Relaxed crystal structures

CsTbCdTe3 (Cmcm), relaxed in r2SCAN:
{"group": "Cmcm", "cell": {"a": 4.537, "b": 17.116, "c": 11.886}, "sites": [["Cs", "4c", 0, 0.2513, 0.25], ["Tb", "4a", 0, 0, 0], ["Cd", "4c", 0, 0.539, 0.25], ["Te", "4c", 0, 0.9364, 0.25], ["Te", "8f", 0, 0.3782, 0.5474]]}

CsLiCdS2 (I-4m2), relaxed in r2SCAN:
{"group": "I-4m2", "cell": {"a": 4.257, "c": 14.305}, "sites": [["Cs", "2a", 0, 0, 0], ["Li", "2c", 0, 0.5, 0.25], ["Cd", "2d", 0, 0.5, 0.75], ["S", "4e", 0, 0, 0.348]]}

CsLiCd3S4 (R3m), relaxed in r2SCAN:
{"group": "R3m", "cell": {"a": 4.191, "c": 45.698}, "sites": [["Cs", "3a", 0, 0, 0.6667], ["Li", "3a", 0, 0, 0.9351], ["Cd", "3a", 0, 0, 0.4096], ["Cd", "3a", 0, 0, 0.8161], ["Cd", "3a", 0, 0, 0.2238], ["S", "3a", 0, 0, 0.0565], ["S", "3a", 0, 0, 0.4654], ["S", "3a", 0, 0, 0.8722], ["S", "3a", 0, 0, 0.2787]]}

CsCd2PCl2 (P-4m2), relaxed in r2SCAN:
{"group": "P-4m2", "cell": {"a": 4.393, "c": 9.44}, "sites": [["Cs", "1a", 0, 0, 0], ["Cd", "2g", 0, 0.5, 0.3821], ["P", "1d", 0, 0, 0.5], ["Cl", "2f", 0.5, 0.5, 0.1975]]}

CsAgCd3S4 (R3m), relaxed in r2SCAN:
{"group": "R3m", "cell": {"a": 4.244, "c": 45.756}, "sites": [["Cs", "3a", 0, 0, 0.6667], ["Ag", "3a", 0, 0, 0.938], ["Cd", "3a", 0, 0, 0.4083], ["Cd", "3a", 0, 0, 0.8138], ["Cd", "3a", 0, 0, 0.2216], ["S", "3a", 0, 0, 0.0557], ["S", "3a", 0, 0, 0.4639], ["S", "3a", 0, 0, 0.8698], ["S", "3a", 0, 0, 0.2781]]}

CsLiCd2S3 (P2221), relaxed in r2SCAN:
{"group": "P222_1", "cell": {"a": 5.992, "b": 10.141, "c": 5.983}, "sites": [["Cs", "2a", 0.7411, 0, 0], ["Li", "2c", 0, 0.6645, 0.25], ["Cd", "2c", 0, 0.3398, 0.25], ["Cd", "2d", 0.5, 0.6432, 0.25], ["S", "2b", 0.7665, 0.5, 0], ["S", "4e", 0.2431, 0.2147, -0.0166]]}

CsCd2PBr2 (P-4m2), relaxed in r2SCAN:
{"group": "P-4m2", "cell": {"a": 4.445, "c": 9.967}, "sites": [["Cs", "1a", 0, 0, 0], ["Cd", "2g", 0, 0.5, 0.3898], ["P", "1d", 0, 0, 0.5], ["Br", "2f", 0.5, 0.5, 0.2]]}

CsCd4S4Br (P3m1), relaxed in r2SCAN:
{"group": "P3m1", "cell": {"a": 4.195, "c": 18.607}, "sites": [["Cs", "1c", "2/3", "1/3", 0], ["S", "1a", 0, 0, 0.1371], ["Cd", "1b", "1/3", "2/3", 0.1861], ["S", "1b", "1/3", "2/3", 0.3227], ["Cd", "1c", "2/3", "1/3", 0.3658], ["S", "1c", "2/3", "1/3", 0.5031], ["Cd", "1a", 0, 0, 0.5464], ["S", "1a", 0, 0, 0.6837], ["Cd", "1b", "1/3", "2/3", 0.7257], ["Br", "1b", "1/3", "2/3", 0.8674]]}
